Relaxed structures from a DFT study of one Ar atom in amorphous Al2SiO5

They can include metastable forms, forms that only their symmetry keeps from distorting, and reference structures, such as a clean host or a free molecule. Many lattices were held, and may come from another functional. Learned potentials proposed many of the starting structures, and made any amorphous part.

A cell of the film (28 Al, 70 O and 14 Si atoms), relaxed in r2SCAN+rVV10:
112
Lattice="10.8917 -0.079 0.1171 -0.082 11.3773 -0.0126 0.1169 -0.006 10.499" pbc="T T T"
Si 7.964 9.814 0.132
Al 9.337 3.247 0.216
O 0.659 11.33 0.346
O 6.232 6.285 0.436
O 1.867 6.258 0.48
Al 0.282 7.689 0.619
O 1.713 8.861 0.582
O 8.291 8.254 0.652
O 10.768 2.501 0.818
O 5.292 0.783 0.884
Al 3.801 2.049 1.006
Si 0.875 10.126 1.324
O 4.068 7.53 1.37
O 7.237 10.615 1.381
O 2.098 2.117 1.462
O 8.651 4.151 1.519
O 10.408 9.105 1.542
Al 2.949 6.193 1.848
Si 6.585 0.621 1.873
O 7.443 1.977 1.91
O 4.341 5.141 2.033
O 10.332 6.693 2.039
Si 0.771 2.814 2.057
Al 5.542 6.604 2.052
Al 9.019 7.957 2.279
O 1.028 4.359 2.439
O 4.32 2.376 2.729
Si 7.755 3.461 2.669
O 1.696 10.336 2.675
O 7.056 7.41 2.754
O 6.425 4.325 2.993
Al 0.459 5.861 3.079
O 0.089 1.946 3.194
O 2.107 6.663 3.303
O 6.096 0.366 3.421
Al 4.737 3.981 3.475
O 9.098 8.634 3.857
O 8.539 3.141 4.037
O 4.997 6.897 3.956
Al 4.58 1.292 4.139
Si 6.389 7.706 4.229
Al 9.613 1.836 4.306
Al 2.213 10.086 4.277
O 6.004 9.3 4.45
O 8.648 0.379 4.579
O 3.647 11.165 4.593
O 3.507 4.828 4.703
O 10.661 5.814 4.745
Al 7.072 10.812 4.661
Al 3.25 6.738 4.831
O 2.396 2.179 4.97
O 5.179 2.765 5.006
O 3.223 8.729 5.036
O 0.815 10.284 5.308
O 7.438 7.355 5.418
Si 8.762 8.356 5.396
Al 4.625 9.951 5.515
O 10.54 1.388 5.814
Al 2.809 3.675 5.838
O 5.993 -0.028 5.937
O 8.226 9.802 5.942
Si 1.224 1.776 6.044
Si 0.111 6.644 5.992
O 1.71 6.982 6.107
Al 9.343 11.245 6.173
O 10.015 7.863 6.264
Al 5.508 3.483 6.565
O 4.071 6.776 6.612
O 1.213 3.306 6.738
O 6.054 5.099 6.809
Si 0.998 10.525 6.916
O 1.838 0.614 6.99
Al 2.954 8.19 7.094
O 4.507 9.297 7.147
O 3.868 3.462 7.254
O 10.544 5.591 7.311
Al 6.659 0.626 7.407
O 8.395 0.651 7.434
O 6.459 2.395 7.647
O 8.512 4.014 7.637
Si 5.194 6.175 7.635
O 1.824 9.402 7.635
O 10.37 10.716 7.558
Si 9.376 5.234 8.341
O 5.955 7.414 8.399
Al 0.731 3.468 8.495
O 1.947 5.085 8.517
Si 7.614 3.106 8.632
Al 5.575 9.268 8.551
O 5.752 11.181 8.652
Al 9.623 0.604 8.812
O 0.132 1.74 8.785
O 8.492 6.388 8.939
O 2.945 7.509 8.947
Al 3.418 3.925 8.959
O 4.597 5.349 8.968
Si 1.736 6.439 9.333
O 2.087 2.937 9.445
O 10.233 4.303 9.446
O 0.304 7.162 9.446
O 7.096 9.134 9.489
O 8.548 2.112 9.555
O 6.954 4.001 9.746
Al 7.318 7.301 9.799
O 4.466 9.558 9.965
O 9.098 10.789 9.97
Al 4.595 11.308 9.965
O 3.284 0.87 10.159
Al 1.468 1.464 10.242
Al 5.568 4.757 10.406
O 4.407 3.417 10.455
Al 3.399 8.337 10.515

A cell of the film with one added Ar (28 Al, 1 Ar, 70 O and 14 Si atoms), relaxed in r2SCAN+rVV10:
113
Lattice="10.8917 -0.079 0.1171 -0.082 11.3773 -0.0126 0.1169 -0.006 10.499" pbc="T T T"
Si 7.963 9.802 0.127
Al 9.328 3.257 0.245
O 6.247 6.233 0.44
O 1.77 6.278 0.441
O 0.645 11.345 0.387
Al 0.295 7.671 0.608
O 8.267 8.236 0.641
O 1.725 8.871 0.616
O 5.365 0.825 0.831
O 10.796 2.565 0.845
Al 3.833 2.052 1.015
O 4.013 7.306 1.232
Si 0.843 10.117 1.343
O 7.27 10.627 1.381
O 2.122 2.14 1.487
O 10.383 9.084 1.503
O 8.681 4.176 1.567
Al 2.845 6.011 1.82
Si 6.633 0.649 1.854
O 7.49 2.006 1.902
Si 0.833 2.924 2.049
Al 5.491 6.513 2.047
O 10.323 6.692 2.045
O 4.29 5.057 2.097
Ar 4.343 9.797 2.243
O 1.218 4.492 2.327
Al 9.003 7.946 2.254
O 4.353 2.331 2.744
Si 7.755 3.485 2.696
O 7.013 7.392 2.727
O 1.547 10.353 2.751
O 6.415 4.346 2.991
Al 0.478 5.903 3.08
O 0.105 2.238 3.274
O 2.114 6.704 3.281
O 6.158 0.39 3.415
Al 4.733 3.949 3.503
O 9.053 8.652 3.821
O 4.964 6.919 3.938
O 8.472 3.141 4.093
Al 4.648 1.273 4.163
Si 6.374 7.705 4.205
Al 9.618 1.89 4.341
Al 2.177 10.121 4.319
O 6.024 9.304 4.479
O 8.697 0.383 4.57
O 3.638 11.196 4.638
O 3.494 4.827 4.721
O 10.691 5.735 4.746
Al 7.113 10.815 4.656
Al 3.241 6.74 4.802
O 2.383 2.199 4.995
O 5.199 2.768 5.012
O 3.199 8.756 5.052
O 7.432 7.345 5.389
Si 8.75 8.352 5.365
O 0.781 10.319 5.352
Al 4.63 9.962 5.52
O 10.55 1.393 5.829
O 6.01 -0.006 5.914
Al 2.789 3.692 5.862
O 8.248 9.803 5.936
Si 0.111 6.618 5.976
Si 1.227 1.789 6.071
O 1.705 6.975 6.093
O 10.019 7.841 6.196
Al 9.378 11.239 6.171
Al 5.511 3.481 6.573
O 4.074 6.782 6.59
O 1.2 3.311 6.772
O 6.06 5.098 6.795
O 1.841 0.632 7.026
Si 1.003 10.544 6.957
Al 2.951 8.196 7.067
O 4.515 9.293 7.135
O 3.869 3.454 7.258
O 10.535 5.6 7.315
Al 6.669 0.618 7.403
O 8.405 0.65 7.429
O 6.466 2.386 7.65
O 8.533 3.988 7.624
Si 5.193 6.177 7.611
O 1.839 9.413 7.642
O 10.373 10.724 7.592
Si 9.367 5.226 8.338
O 5.95 7.406 8.395
Al 0.728 3.457 8.53
O 1.925 5.07 8.52
Al 5.567 9.254 8.541
Si 7.642 3.077 8.621
O 5.745 11.17 8.636
Al 9.629 0.597 8.823
O 0.139 1.732 8.828
O 4.601 5.34 8.939
O 8.466 6.373 8.925
O 2.911 7.49 8.906
Al 3.414 3.927 8.955
Si 1.681 6.447 9.29
O 0.268 7.207 9.408
O 2.102 2.926 9.462
O 10.221 4.306 9.456
O 7.074 9.129 9.498
O 8.568 2.095 9.567
O 6.994 3.977 9.74
Al 7.304 7.287 9.807
O 4.429 9.53 9.921
O 9.1 10.767 9.959
Al 4.605 11.29 9.965
O 3.295 0.849 10.213
Al 1.48 1.462 10.277
Al 5.596 4.74 10.346
O 4.417 3.424 10.448
Al 3.375 8.278 10.484

A cell of the film with one added Ar (28 Al, 1 Ar, 70 O and 14 Si atoms), relaxed in r2SCAN+rVV10:
113
Lattice="10.8917 -0.079 0.1171 -0.082 11.3773 -0.0126 0.1169 -0.006 10.499" pbc="T T T"
Si 7.901 9.822 0.121
Al 9.362 3.269 0.235
O 0.719 11.272 0.281
O 1.874 6.279 0.382
O 6.227 6.276 0.439
Al 0.328 7.614 0.548
O 1.75 8.813 0.511
O 8.24 8.27 0.646
O 5.193 0.769 0.934
O 10.777 2.55 0.922
Al 3.786 2.048 1.027
Si 0.921 10.049 1.25
O 7.109 10.628 1.326
O 4.027 7.423 1.363
O 10.454 9.015 1.447
O 2.078 2.073 1.526
O 8.627 4.154 1.517
Al 2.858 6.026 1.828
Si 6.498 0.633 1.906
O 7.333 2.01 1.914
O 4.327 5.089 2.024
O 10.343 6.634 1.979
Si 0.86 2.982 2.077
Al 5.51 6.575 2.06
O 1.321 4.553 2.242
Al 9.041 7.919 2.215
Ar 9.73 0.162 2.392
O 1.686 10.274 2.639
Si 7.707 3.486 2.662
O 7.038 7.415 2.735
O 4.282 2.394 2.756
O 6.403 4.387 2.982
Al 0.499 5.906 3.061
O 2.118 6.722 3.284
O 0.165 2.541 3.436
O 6.056 0.384 3.462
Al 4.739 3.988 3.485
O 9.166 8.599 3.785
O 8.463 3.21 4.046
O 4.998 6.898 3.957
Al 4.419 1.342 4.202
Si 6.388 7.73 4.207
Al 2.21 10.031 4.249
Al 9.621 2.01 4.412
O 6.008 9.323 4.458
O 3.625 11.127 4.583
O 3.483 4.825 4.69
O 10.691 5.741 4.716
Al 7.045 10.898 4.703
O 8.533 0.614 4.784
Al 3.256 6.739 4.803
O 2.54 2.112 5.016
O 5.175 2.789 5.021
O 3.222 8.704 5.044
Si 8.799 8.367 5.324
O 0.828 10.286 5.29
O 7.463 7.387 5.378
Al 4.624 9.946 5.519
O 10.61 1.356 5.805
O 8.292 9.836 5.839
Al 2.857 3.672 5.86
Si 1.299 1.727 6.043
Si 0.114 6.605 5.959
O 5.885 11.328 5.993
O 1.71 6.945 6.087
O 10.034 7.838 6.2
Al 9.322 11.298 6.219
Al 5.54 3.47 6.588
O 4.081 6.754 6.592
O 1.261 3.255 6.724
O 6.065 5.09 6.832
Si 0.994 10.494 6.906
O 1.865 0.57 7.016
Al 2.959 8.174 7.061
O 4.491 9.288 7.15
O 3.895 3.432 7.281
O 10.521 5.557 7.274
Al 6.644 0.608 7.466
O 8.382 0.608 7.535
Si 5.182 6.161 7.641
O 1.796 9.351 7.609
O 10.376 10.72 7.567
O 6.477 2.379 7.674
O 8.52 3.986 7.664
Si 9.378 5.227 8.342
O 1.955 5.06 8.439
O 5.934 7.402 8.41
Al 0.745 3.466 8.486
Al 5.546 9.261 8.559
Si 7.621 3.09 8.67
O 5.71 11.178 8.702
O 0.142 1.739 8.835
Al 9.641 0.581 8.866
O 8.49 6.376 8.947
O 2.968 7.485 8.88
Al 3.423 3.906 8.973
O 4.586 5.335 8.978
Si 1.745 6.428 9.235
O 10.255 4.306 9.448
O 0.308 7.141 9.356
O 7.102 9.135 9.431
O 2.058 2.986 9.521
O 8.572 2.118 9.604
O 6.939 3.99 9.761
Al 7.301 7.293 9.791
O 4.454 9.516 9.99
O 9.095 10.781 10.029
Al 4.541 11.275 10.002
O 3.264 0.898 10.142
Al 1.475 1.458 10.263
Al 5.557 4.75 10.428
O 4.401 3.401 10.466
Al 3.423 8.233 10.499

A cell of the film with one added Ar (28 Al, 1 Ar, 70 O and 14 Si atoms), relaxed in r2SCAN+rVV10:
113
Lattice="10.8917 -0.079 0.1171 -0.082 11.3773 -0.0126 0.1169 -0.006 10.499" pbc="T T T"
Si 7.968 9.809 0.134
Al 9.373 3.221 0.196
O 0.666 11.319 0.335
O 1.878 6.268 0.483
O 6.249 6.292 0.452
Al 0.289 7.689 0.643
O 1.719 8.863 0.601
O 8.302 8.257 0.674
O 10.767 2.458 0.845
O 5.166 0.669 0.917
Al 3.798 2.016 0.993
Si 0.881 10.133 1.335
O 2.111 2.079 1.441
O 4.088 7.561 1.356
O 7.191 10.578 1.372
O 8.644 4.113 1.477
O 10.417 9.109 1.578
O 7.307 1.959 1.653
Si 6.52 0.579 1.826
Al 2.981 6.224 1.833
O 4.37 5.161 1.997
Al 5.556 6.645 2.046
Si 0.805 2.793 2.053
O 10.348 6.698 2.078
Al 9.028 7.968 2.309
O 1.048 4.345 2.418
Si 7.698 3.339 2.523
O 4.306 2.379 2.725
O 1.699 10.356 2.685
O 7.058 7.421 2.783
O 6.416 4.241 2.918
Al 0.518 5.854 3.075
O 0.194 1.907 3.215
O 2.148 6.681 3.289
O 6.135 0.427 3.416
Al 4.737 3.979 3.46
O 8.458 2.789 3.814
O 4.983 6.93 3.946
O 9.056 8.617 3.903
Al 4.595 1.314 4.138
Al 9.666 1.682 4.222
Si 6.354 7.771 4.229
Al 2.219 10.108 4.287
O 5.977 9.37 4.386
O 8.741 0.223 4.536
Al 7.08 10.832 4.645
O 3.653 11.195 4.595
O 3.516 4.849 4.701
O 10.851 5.769 4.783
Al 3.264 6.761 4.837
O 2.391 2.211 4.966
O 5.173 2.789 5.015
O 3.236 8.754 5.036
Ar 8.229 5.05 5.123
O 0.826 10.286 5.332
Si 8.712 8.374 5.449
O 7.306 7.5 5.504
Al 4.633 9.985 5.511
O 10.535 1.377 5.798
Al 2.8 3.701 5.839
O 6.011 0.006 5.924
Si 1.214 1.802 6.027
Si 0.143 6.65 6.024
O 8.211 9.807 6.028
O 1.722 7.052 6.159
Al 9.363 11.217 6.192
O 9.974 7.812 6.259
Al 5.481 3.477 6.593
O 4.075 6.786 6.629
O 1.194 3.326 6.73
O 6.018 5.083 6.889
Si 1.023 10.557 6.936
O 1.838 0.655 6.986
Al 2.967 8.217 7.104
O 4.544 9.306 7.131
O 3.841 3.465 7.271
O 10.554 5.591 7.333
Al 6.677 0.635 7.407
O 8.411 0.664 7.423
O 10.391 10.721 7.586
O 6.461 2.4 7.656
O 8.52 4.024 7.703
Si 5.162 6.176 7.687
O 1.881 9.465 7.662
Si 9.393 5.247 8.379
O 5.942 7.41 8.435
Al 0.733 3.493 8.485
O 1.944 5.103 8.505
Al 5.602 9.265 8.542
Si 7.591 3.121 8.665
O 5.769 11.186 8.651
Al 9.619 0.617 8.816
O 0.127 1.757 8.789
O 2.936 7.524 8.946
Al 3.409 3.927 8.984
O 4.56 5.366 9.03
O 8.509 6.408 8.956
Si 1.734 6.448 9.334
O 8.548 2.117 9.549
O 2.055 2.981 9.483
O 10.262 4.319 9.473
O 0.303 7.172 9.467
O 7.12 9.126 9.48
O 6.91 4.007 9.766
Al 7.32 7.299 9.811
O 4.462 9.553 9.927
Al 4.548 11.297 9.909
O 9.088 10.811 9.989
O 3.257 0.888 10.066
Al 1.461 1.463 10.222
O 4.405 3.388 10.463
Al 5.54 4.757 10.475
Al 3.397 8.349 10.503

A cell of the film with one added Ar (28 Al, 1 Ar, 70 O and 14 Si atoms), relaxed in r2SCAN+rVV10:
113
Lattice="10.8917 -0.079 0.1171 -0.082 11.3773 -0.0126 0.1169 -0.006 10.499" pbc="T T T"
O 4.19 3.428 0.129
Al 5.567 4.646 0.281
O 0.702 11.315 0.296
O 1.926 6.251 0.545
O 6.291 6.305 0.494
O 0.501 2.608 0.605
O 8.326 8.188 0.593
O 1.739 8.861 0.599
Al 0.318 7.638 0.675
O 5.388 0.849 0.869
Al 3.908 1.99 1.119
O 7.13 10.416 1.102
O 9.044 3.745 1.216
Si 0.86 10.11 1.289
O 4.077 7.604 1.39
O 10.412 9.077 1.513
O 7.774 1.597 1.739
Si 6.686 0.413 1.792
Al 3.003 6.239 1.933
O 6.487 3.954 2.006
Al 5.552 6.801 2.022
O 4.46 5.218 2.112
O 10.332 6.646 2.063
O 2.307 1.872 2.194
Si 0.916 2.788 2.171
Si 7.927 3.179 2.192
Al 9.009 7.932 2.258
O 1.147 4.34 2.537
O 1.614 10.375 2.674
O 4.493 2.305 2.828
O 7.04 7.474 2.801
Al 0.515 5.875 3.127
O 10.791 1.916 3.203
Al 5.16 3.884 3.226
O 6.238 0.064 3.255
O 2.062 6.85 3.262
Al 3.255 1.402 3.714
O 8.35 3.19 3.751
O 9.174 8.573 3.843
O 4.969 6.895 3.997
Al 9.413 1.912 4.201
Si 6.343 7.707 4.299
Al 2.107 9.955 4.255
O 8.588 0.414 4.539
O 5.931 9.266 4.535
O 3.42 11.209 4.502
Al 7.021 10.796 4.609
O 3.039 5.074 4.799
O 10.71 5.862 4.792
O 2.303 2.29 4.947
O 5.457 3.584 4.871
Al 3.181 6.819 4.91
O 3.209 8.768 5.056
O 0.705 10.219 5.264
O 7.454 7.339 5.416
Si 8.763 8.35 5.371
Al 4.581 10.068 5.484
O 10.377 1.569 5.726
O 5.983 -0.03 5.9
Al 2.792 3.851 5.894
O 8.208 9.806 5.85
Si 1.03 1.92 5.98
Si 0.112 6.71 6.043
Al 9.247 11.275 6.088
O 1.668 7.167 6.206
O 9.969 7.887 6.319
Al 5.635 3.78 6.531
O 1.175 3.393 6.697
O 4.047 6.826 6.738
Si 0.882 10.534 6.847
O 1.52 0.709 6.884
O 6.177 5.301 7.084
O 3.957 3.691 7.206
Al 2.958 8.281 7.16
O 4.508 9.387 7.155
Al 6.598 0.694 7.349
O 10.591 5.617 7.344
O 8.331 0.655 7.358
Ar 3.923 0.989 7.427
O 6.473 2.481 7.544
O 10.264 10.736 7.489
O 1.851 9.582 7.634
O 8.557 3.999 7.68
Si 5.118 6.225 7.836
Si 9.437 5.201 8.371
Al 0.89 3.552 8.456
Al 5.651 9.319 8.53
Si 7.59 3.115 8.636
O 5.842 7.481 8.578
Al 9.516 0.569 8.731
O 2.014 5.032 8.654
O 5.899 11.209 8.721
O 10.901 1.715 9.042
Al 3.542 3.921 9.008
O 8.528 6.316 8.99
O 2.922 7.563 8.98
O 2.281 2.682 9.083
O 4.583 5.372 9.173
O 7.3 9.085 9.248
O 10.382 4.247 9.383
Si 1.789 6.431 9.408
O 8.523 2.038 9.469
O 0.341 7.113 9.502
O 6.833 3.911 9.741
Al 7.327 7.257 9.771
Al 4.772 -0.036 10.019
Al 1.538 1.35 10.033
O 4.526 9.602 9.966
O 9.224 10.763 9.959
O 3.302 0.833 10.384
Al 9.9 2.851 10.426
Al 3.438 8.393 10.515
Si 8.175 9.719 10.475

A cell of the film with one added Ar (28 Al, 1 Ar, 70 O and 14 Si atoms), relaxed in r2SCAN+rVV10:
113
Lattice="10.8917 -0.079 0.1171 -0.082 11.3773 -0.0126 0.1169 -0.006 10.499" pbc="T T T"
O 4.18 3.358 0.148
Al 3.251 8.314 0.069
Al 5.531 4.597 0.278
O 0.601 11.332 0.387
O 6.234 6.247 0.532
O 1.861 6.291 0.527
O 8.276 8.119 0.604
O 1.682 8.875 0.624
O 0.458 2.616 0.688
Al 0.286 7.609 0.683
O 5.216 0.627 0.911
Al 3.867 1.905 1.104
O 8.993 3.649 1.247
O 7.049 10.279 1.175
Si 0.781 10.091 1.332
O 7.598 1.52 1.426
O 3.991 7.478 1.41
O 10.343 9.035 1.541
Si 6.595 0.315 1.764
O 6.457 3.892 2.047
Al 2.879 6.058 1.968
Si 7.836 2.989 2.112
O 10.302 6.611 2.087
Al 5.463 6.733 2.064
O 2.298 1.887 2.209
Si 0.998 2.927 2.185
O 4.405 5.134 2.183
Al 8.959 7.884 2.285
O 1.393 4.508 2.405
O 1.489 10.361 2.743
O 4.514 2.203 2.799
O 6.96 7.43 2.835
Al 5.114 3.789 3.229
Al 0.533 5.927 3.162
O 6.327 0.159 3.298
O 2.04 6.916 3.263
O 10.883 2.349 3.406
Al 3.267 1.353 3.711
O 8.173 2.714 3.653
O 9.089 8.481 3.898
O 4.886 6.903 4.034
Al 9.503 1.802 4.235
Si 6.245 7.749 4.306
Al 2.057 9.932 4.298
O 8.74 0.259 4.54
O 5.88 9.328 4.478
O 3.404 11.162 4.478
Al 7.046 10.813 4.642
O 10.746 5.853 4.821
O 2.827 5.122 4.88
Al 3.116 6.835 4.919
O 2.355 2.225 4.951
O 5.01 3.533 4.952
Ar 8.064 4.962 4.978
O 3.167 8.761 5.094
Si 8.666 8.318 5.434
O 0.714 10.25 5.38
O 7.269 7.45 5.518
Al 4.553 10.077 5.489
O 10.486 1.437 5.771
Al 2.958 3.756 5.821
O 5.935 0.002 5.902
O 8.183 9.787 5.931
Si 1.133 1.868 6.042
Si 0.085 6.693 6.086
Al 9.333 11.182 6.14
O 1.604 7.227 6.272
O 9.861 7.801 6.365
Al 5.555 3.662 6.583
O 1.226 3.352 6.698
O 3.999 6.791 6.762
O 1.745 0.707 6.982
Si 0.976 10.575 6.959
O 6.08 5.207 7.077
O 4.498 9.35 7.138
Al 2.933 8.261 7.189
O 3.927 3.478 7.291
Al 6.587 0.638 7.368
O 8.329 0.568 7.37
O 10.57 5.562 7.363
O 6.484 2.423 7.528
O 10.346 10.763 7.588
O 8.533 3.987 7.706
O 1.891 9.579 7.743
Si 5.064 6.171 7.846
Al 0.88 3.597 8.422
Si 9.412 5.183 8.405
Al 5.581 9.258 8.541
Si 7.572 3.084 8.64
O 1.998 5.042 8.635
O 5.815 7.414 8.583
O 5.695 11.213 8.662
Al 9.487 0.529 8.774
Al 3.503 3.858 9.034
O 8.481 6.288 9.008
O 2.892 7.537 8.991
O 10.859 1.678 9.108
O 2.189 2.713 9.178
O 4.548 5.309 9.188
O 7.215 9.064 9.28
O 8.509 2.013 9.443
O 10.363 4.23 9.41
Si 1.736 6.43 9.386
O 0.286 7.117 9.49
O 6.8 3.862 9.745
Al 7.266 7.207 9.802
O 4.46 9.509 9.976
O 9.125 10.73 10
Al 4.527 11.249 9.969
Al 1.454 1.347 10.073
O 3.194 0.801 10.345
Al 9.891 2.818 10.432
Si 8.105 9.658 10.513

A cell of the film (28 Al, 70 O and 14 Si atoms), relaxed in r2SCAN+rVV10:
112
Lattice="10.8917 -0.079 0.1171 -0.082 11.3773 -0.0126 0.1169 -0.006 10.499" pbc="T T T"
Al 3.289 8.381 0.039
O 4.195 3.416 0.142
Al 5.552 4.651 0.298
O 0.681 11.287 0.285
O 6.255 6.318 0.501
O 0.475 2.572 0.64
O 1.905 6.212 0.558
O 8.274 8.192 0.584
O 1.703 8.831 0.617
Al 0.285 7.613 0.673
O 5.345 0.816 0.891
Al 3.887 1.989 1.137
O 7.118 10.428 1.141
O 9.045 3.745 1.255
Si 0.817 10.087 1.289
O 4.041 7.591 1.415
O 10.365 9.057 1.489
Si 6.654 0.422 1.822
O 7.724 1.62 1.763
Al 2.978 6.213 1.947
Al 5.526 6.803 2.041
O 6.502 3.991 2.061
O 4.445 5.209 2.126
O 10.3 6.636 2.07
O 2.304 1.858 2.223
Si 0.903 2.76 2.203
Si 7.929 3.188 2.241
Al 8.975 7.935 2.257
O 1.123 4.317 2.557
O 1.537 10.341 2.691
O 4.495 2.314 2.834
O 7.013 7.504 2.808
Al 0.481 5.854 3.132
O 10.793 1.884 3.246
O 6.229 0.075 3.293
Al 5.158 3.89 3.253
O 2.04 6.807 3.284
Al 3.274 1.4 3.731
O 8.384 3.188 3.792
O 9.167 8.575 3.844
O 4.954 6.903 4.007
Al 9.445 1.92 4.279
Si 6.321 7.728 4.312
Al 2.076 9.954 4.264
O 3.404 11.191 4.483
O 8.558 0.461 4.631
O 5.911 9.283 4.583
Al 6.992 10.83 4.665
O 3.07 5.047 4.841
O 10.681 5.845 4.8
O 5.47 3.554 4.887
Al 3.16 6.801 4.922
O 2.333 2.261 4.976
O 3.173 8.758 5.059
O 0.726 10.276 5.325
O 7.441 7.347 5.418
Si 8.754 8.35 5.371
Al 4.532 10.075 5.502
O 10.46 1.498 5.787
O 5.899 0.009 5.928
Al 2.817 3.806 5.92
O 8.21 9.809 5.866
Si 0.09 6.693 6.048
Si 1.117 1.857 6.057
Al 9.263 11.265 6.139
O 1.651 7.138 6.209
O 9.96 7.882 6.319
Al 5.631 3.743 6.548
O 1.196 3.359 6.722
O 4.027 6.815 6.75
Si 0.94 10.557 6.913
O 1.734 0.686 6.976
O 6.147 5.282 7.081
O 3.969 3.537 7.231
Al 2.923 8.25 7.177
O 4.444 9.383 7.164
O 8.297 0.602 7.411
Al 6.558 0.706 7.365
O 10.569 5.606 7.353
O 10.318 10.798 7.536
O 6.473 2.477 7.58
O 8.544 4.001 7.713
O 1.805 9.514 7.697
Si 5.104 6.216 7.84
Si 9.423 5.209 8.398
Al 0.882 3.552 8.47
Al 5.576 9.33 8.538
O 2.02 5.019 8.639
O 5.822 7.483 8.575
Si 7.583 3.117 8.673
O 5.695 11.263 8.659
Al 9.506 0.574 8.764
Al 3.549 3.872 9.01
O 8.505 6.331 9.001
O 2.918 7.533 9.005
O 10.89 1.724 9.051
O 2.259 2.682 9.123
O 4.576 5.342 9.164
O 7.223 9.142 9.265
O 10.376 4.254 9.409
Si 1.784 6.399 9.421
O 8.517 2.039 9.5
O 0.332 7.079 9.504
O 6.838 3.918 9.779
Al 7.292 7.274 9.775
Al 1.51 1.34 10.039
O 4.489 9.592 9.998
O 9.195 10.76 9.976
Al 4.611 11.336 10.024
O 3.257 0.842 10.404
Al 9.893 2.861 10.457
Si 8.131 9.733 10.491

A cell of the film (28 Al, 70 O and 14 Si atoms), relaxed in r2SCAN+rVV10:
112
Lattice="11.0831 -0.0884 0.2983 -0.0924 10.9986 0.2826 0.3009 0.2823 11.0026" pbc="T T T"
O 2.804 7.249 0.788
Si 1.625 8.355 0.793
O 4.742 0.015 0.969
O 0.121 1.481 0.964
Si 4.133 6.327 0.952
O 0.23 7.724 1.233
Al 6.737 7.758 1.262
Al 9.536 1.324 1.427
Al 1.657 1.969 1.412
O 8.9 10.675 1.355
O 9.463 4.872 1.745
O 5.286 7.091 1.758
O 2.02 9.557 1.782
O 7.09 3.274 1.886
O 3.836 5.063 1.884
Al 9.838 6.767 1.888
O 8.396 7.822 1.853
O 6.568 9.372 2.09
O 1.797 3.538 2.3
Al 8.32 9.486 2.447
O 4.396 2.599 2.599
Si 5.461 10.489 2.565
Si 3.386 3.82 2.724
O 6.478 0.666 2.848
O 2.085 0.927 2.949
Al 8.518 3.866 2.858
O 9.191 2.151 2.998
Al 6.057 2.325 2.959
Al 2.673 10.234 3.211
O 4.335 9.923 3.518
O 9.783 6.63 3.65
Al 0.982 4.224 3.858
O 7.681 5.022 3.887
O 1.267 5.915 4.013
O 8.805 9.839 4.039
O 3.116 4.101 4.305
Al 0.092 7.107 4.337
O 0.747 2.508 4.42
O 10.089 4.069 4.402
O 0.071 8.837 4.441
Si 1.43 0.902 4.542
Al 10.053 2.22 4.576
O 6.578 2.796 4.606
O 10.85 0.317 4.79
O 2.106 10.289 4.943
Al 9.085 5.545 4.963
Si 10.038 9.822 5.034
O 5.281 6.039 5.114
Al 6.566 4.611 5.224
Al 3.899 4.929 5.602
Al 7.139 1.624 5.821
O 3.99 8.231 5.795
O 6.739 8.272 5.755
O 8.929 1.95 5.945
O 10.199 6.485 6.044
O 6.84 10.926 5.965
O 1.904 1.227 6.107
Si 5.343 7.425 6.074
Al 2.558 9.08 6.221
O 7.873 5.13 6.311
O 5.189 3.974 6.368
Si 7.432 9.552 6.479
O 9.192 9.67 6.517
O 2.695 5.294 6.703
O 1.184 8.123 6.9
O 6.679 2.175 7.423
Si 1.142 1.212 7.516
O 5.422 6.924 7.604
Al 10.625 6.995 7.639
Al 9.245 2.22 7.672
O 2.735 9.845 7.837
O 11.107 2.339 7.89
Si 5.663 3.387 7.853
O 0.459 5.679 8.011
O 0.252 10.776 8.005
Al 8.045 5.158 8.111
Si 2.105 5.536 8.14
O 7.411 9.396 8.092
O 9.295 3.869 8.237
Al 1.133 9.151 8.44
Al 9.579 10.1 8.424
O 8.915 6.651 8.48
O 9.01 0.748 8.563
O 4.279 3.043 8.61
O 6.517 4.491 8.614
O 2.118 1.465 8.758
O 10.515 8.402 8.784
Al 11.025 3.924 8.862
O 1.938 4.029 8.903
O 2.819 6.722 8.909
Al 4.546 7.037 9.098
Si 2.917 2.736 9.414
Al 3.497 9.985 9.4
O 4.41 0.451 9.491
O 4.828 8.811 9.491
Al 6.539 9.285 9.59
Al 9.043 7.844 9.877
O 9.087 9.673 10.101
O 1.952 9.274 10.173
Al 8.641 0.312 10.358
O 6.763 10.865 10.437
Si 5.546 0.852 10.54
O 10.767 4.172 10.543
O 4.936 6.141 10.506
O 7.289 7.981 10.511
O 6.083 2.35 10.583
O 8.16 4.773 10.604
O 8.767 2.043 11.016
O 2.966 2.559 10.997
O 9.885 6.752 10.988
Al 7.451 3.259 11.125
Si 9.642 5.135 11.102
